Relaxed structures: Fd-3m MgSc2S4(100) on I-4 ZnGa2S4(100)

2 cells of MgSc2S4(100) on 2 of ZnGa2S4(100), with [010] along [001]; the film is strained by −0.7% and −2.8% in the plane and +1.9% along its normal. The learned potential PET-MAD placed the film on the substrate, for up to three pairs of terminations. DFT then relaxed up to 6 Å on each side of the interface, with the rest of the substrate held and the rest of the film rigid, and the same atoms of each slab alone.

The interface (28 Ga, 14 Mg, 112 S, 28 Sc and 14 Zn atoms), relaxed in r2SCAN+rVV10:
196
Lattice="0 10.3367 0 -10.5575 0 0 0 0 51.2" pbc="T T F"
S -9.185 1.212 6.547
S -3.906 1.212 6.547
S -6.634 3.956 6.66
S -1.355 3.956 6.66
Ga -7.953 2.518 7.788
Ga -2.674 2.518 7.788
Zn -10.253 0.399 8.271
Zn -4.974 0.399 8.271
Ga -5.607 4.748 8.383
Ga -0.328 4.748 8.383
S -6.607 6.545 9.3
S -1.328 6.545 9.3
S -9.174 8.983 9.343
S -3.896 8.983 9.343
S -6.657 1.396 9.407
S -1.378 1.396 9.407
S -9.187 3.785 9.392
S -3.908 3.785 9.392
Zn -7.941 5.214 10.726
Zn -2.662 5.214 10.726
Ga -10.542 7.769 10.7
Ga -5.263 7.769 10.7
Ga -7.892 10.332 10.691
Ga -2.613 10.332 10.691
S -9.246 1.339 11.964
S -3.967 1.339 11.964
S -6.547 3.832 12.003
S -1.269 3.832 12.003
S -6.651 8.981 12.037
S -1.372 8.981 12.037
S -9.227 6.544 12.099
S -3.949 6.544 12.099
Zn -5.279 0 13.342
Zn 0 0 13.342
Ga -7.918 2.584 13.342
Ga -2.639 2.584 13.342
Ga -5.279 5.168 13.342
Ga 0 5.168 13.342
S -6.616 6.524 14.602
S -1.337 6.524 14.602
S -9.178 8.981 14.645
S -3.899 8.981 14.645
S -6.581 1.356 14.722
S -1.302 1.356 14.722
S -9.298 3.813 14.679
S -4.019 3.813 14.679
Ga -7.918 0 15.982
Ga -2.639 0 15.982
Zn -7.918 5.168 15.982
Zn -2.639 5.168 15.982
Ga -5.279 7.753 15.982
Ga 0 7.753 15.982
S -9.255 1.356 17.241
S -3.976 1.356 17.241
S -6.538 3.813 17.284
S -1.26 3.813 17.284
S -6.659 8.981 17.318
S -1.38 8.981 17.318
S -9.221 6.524 17.361
S -3.942 6.524 17.361
Zn -5.279 0 18.621
Zn 0 0 18.621
Ga -7.918 2.584 18.621
Ga -2.639 2.584 18.621
Ga -5.279 5.168 18.621
Ga 0 5.168 18.621
S -9.317 3.8 19.941
S -6.6 6.547 19.877
S -1.332 6.529 19.89
S -3.894 8.991 19.932
S -6.588 1.344 20
S -1.292 1.362 19.989
S -4.01 3.824 19.965
S -9.181 8.991 19.955
Zn -7.989 5.221 21.195
Ga -7.916 0.006 21.297
Ga -2.614 0.013 21.261
Zn -2.591 5.147 21.276
Ga -5.288 7.792 21.266
Ga -0.005 7.759 21.294
S -6.64 3.735 22.394
S -9.298 1.32 22.543
S -3.891 1.395 22.543
S -1.196 3.808 22.543
S -9.219 6.518 22.64
S -6.616 9.005 22.641
S -1.426 8.963 22.607
S -4.038 6.431 22.655
Ga -8.024 2.653 23.844
Ga -5.543 5.029 23.809
Ga -2.496 2.577 23.946
Ga -0.014 5.172 23.94
Zn -5.088 10.271 23.883
Zn -0.068 10.297 23.979
S -6.495 1.448 25.105
S -3.902 4.019 25.103
S -9.223 8.873 25.083
S -1.323 6.417 25.231
S -1.27 1.354 25.338
S -9.124 3.994 25.258
S -6.322 6.498 25.302
Sc -3.755 6.8 25.41
S -3.849 9.217 25.475
Sc -7.924 10.283 26.422
Mg -5.172 2.761 26.735
Mg -0.039 7.768 26.71
Sc -1.276 1.442 27.937
S -1.145 3.904 27.883
Sc -6.531 6.495 27.906
S -3.958 6.629 27.923
S -9.206 1.347 27.967
Sc -9.252 3.961 27.98
S -6.534 9.115 28.044
Sc -3.904 9.203 27.995
S -9.084 6.491 28.13
S -3.827 1.399 28.169
S -6.647 3.987 28.151
S -1.354 9.195 28.164
Mg -2.509 5.22 29.351
Mg -7.869 0.115 29.632
S -1.308 1.351 30.582
S -9.088 3.978 30.583
S -6.604 6.543 30.552
S -3.849 9.198 30.604
Sc -6.525 4.014 30.748
Sc -9.174 6.521 30.736
Sc -1.298 9.139 30.737
Sc -3.847 1.415 30.761
S -6.409 1.469 30.899
S -3.962 3.968 30.866
S -1.182 6.583 30.866
S -9.297 9.063 30.898
Mg -10.497 2.682 32.097
Mg -5.218 7.85 32.097
S -3.969 1.429 33.333
S -6.471 3.934 33.334
S -9.248 6.598 33.333
S -1.192 9.102 33.334
Sc -6.54 1.388 33.452
Sc -3.9 3.973 33.451
Sc -1.261 6.557 33.452
Sc -9.179 9.141 33.451
S -9.109 1.349 33.57
S -1.329 4.014 33.571
S -3.83 6.517 33.57
S -6.607 9.182 33.571
Mg -2.579 0.099 34.808
Mg -7.857 5.268 34.808
S -6.619 1.362 36.044
S -3.821 4.005 36.041
S -1.34 6.53 36.044
S -9.1 9.174 36.041
Sc -9.178 1.392 36.161
Sc -1.262 3.974 36.162
Sc -3.899 6.56 36.161
Sc -6.541 9.142 36.162
S -1.18 1.421 36.28
S -9.259 3.947 36.28
S -6.458 6.589 36.28
S -3.98 9.115 36.28
Mg -5.218 2.682 37.516
Mg -10.497 7.85 37.516
S -9.191 1.436 38.737
S -1.129 3.896 38.724
S -3.912 6.604 38.737
S -6.408 9.064 38.724
Sc -9.104 3.999 38.821
Sc -3.825 9.168 38.821
Sc -1.139 1.344 38.938
S -3.692 1.423 38.896
Sc -6.418 6.512 38.938
S -8.971 6.592 38.896
S -6.557 3.982 39.113
S -1.278 9.151 39.113
Mg -2.693 5.066 40.125
Mg -7.972 10.234 40.125
S -9.238 4.184 41.304
S -3.959 9.353 41.304
S -6.373 1.308 41.38
Sc -3.821 1.525 41.351
S -1.094 6.476 41.38
Sc -9.1 6.694 41.351
S -1.321 1.303 41.649
S -6.6 6.471 41.649
Sc -6.818 3.781 41.843
Sc -1.539 8.95 41.843
S -4.02 4.018 41.975
S -9.298 9.186 41.975
Mg -10.358 2.949 43.123
Mg -5.08 8.117 43.123
Sc -7.609 0.377 43.368
Sc -2.33 5.545 43.368
S -8 2.716 43.926
S -2.721 7.885 43.926
S -0.998 4.213 44.676
S -6.277 9.381 44.676

The strained slab of Fd-3m MgSc2S4(100) alone (14 Mg, 56 S and 28 Sc atoms), relaxed in r2SCAN+rVV10:
98
Lattice="0 10.3367 0 -10.5575 0 0 0 0 33.6" pbc="T T F"
S -6.856 1.654 6.949
S -1.594 6.837 6.949
S -5.26 5.139 7.663
S -10.536 10.308 7.662
Sc -8.181 0.307 8.238
Sc -2.906 5.477 8.238
Mg -5.5 2.795 8.477
Mg -0.223 7.964 8.475
S -1.244 3.87 9.61
S -6.523 9.037 9.613
Sc -1.039 1.123 9.729
Sc -6.319 6.291 9.73
S -3.773 1.364 9.933
S -9.053 6.533 9.931
Sc -9.283 4.04 10.226
Sc -4.003 9.207 10.225
S -9.115 1.494 10.256
S -6.771 3.883 10.291
S -3.837 6.662 10.259
S -1.491 9.051 10.291
Mg -2.342 5.104 11.478
Mg -7.622 10.273 11.478
S -1.304 1.423 12.473
S -6.584 6.591 12.473
Sc -3.849 1.514 12.648
Sc -9.128 6.682 12.649
S -9.161 4.14 12.691
S -3.882 9.309 12.69
Sc -6.559 4.058 12.772
Sc -1.281 9.226 12.772
S -6.413 1.479 12.868
S -3.984 4.008 12.861
S -1.135 6.647 12.868
S -9.263 9.176 12.861
Mg -10.496 2.681 14.079
Mg -5.217 7.85 14.079
S -3.968 1.429 15.315
S -6.47 3.933 15.316
S -9.246 6.597 15.315
S -1.191 9.101 15.316
Sc -6.539 1.388 15.435
Sc -3.899 3.972 15.433
Sc -1.26 6.556 15.435
Sc -9.178 9.14 15.433
S -9.108 1.348 15.552
S -1.328 4.013 15.553
S -3.829 6.516 15.552
S -6.606 9.181 15.553
Mg -2.578 0.099 16.79
Mg -7.856 5.267 16.79
S -6.617 1.361 18.026
S -3.82 4.005 18.024
S -1.339 6.53 18.026
S -9.099 9.173 18.024
Sc -9.177 1.391 18.143
Sc -1.261 3.974 18.144
Sc -3.898 6.56 18.143
Sc -6.54 9.142 18.144
S -1.179 1.42 18.263
S -9.258 3.947 18.262
S -6.457 6.589 18.263
S -3.979 9.115 18.262
Mg -5.217 2.681 19.499
Mg -10.496 7.85 19.499
S -9.19 1.435 20.719
S -1.128 3.895 20.706
S -3.911 6.604 20.719
S -6.407 9.063 20.706
Sc -9.102 3.999 20.803
Sc -3.824 9.167 20.803
Sc -1.138 1.343 20.92
S -3.691 1.423 20.879
Sc -6.417 6.512 20.92
S -8.97 6.591 20.879
S -6.556 3.982 21.095
S -1.277 9.15 21.095
Mg -2.692 5.065 22.107
Mg -7.971 10.233 22.107
Sc -3.82 1.525 23.333
S -9.237 4.184 23.286
Sc -9.099 6.693 23.333
S -3.958 9.352 23.286
S -6.372 1.307 23.362
S -1.093 6.476 23.362
S -1.32 1.302 23.631
S -6.599 6.47 23.631
Sc -6.817 3.781 23.825
Sc -1.538 8.949 23.825
S -4.019 4.017 23.957
S -9.297 9.186 23.957
Mg -10.357 2.948 25.105
Mg -5.079 8.117 25.105
Sc -7.608 0.376 25.35
Sc -2.329 5.545 25.35
S -7.998 2.716 25.908
S -2.72 7.884 25.908
S -0.997 4.212 26.658
S -6.276 9.381 26.658
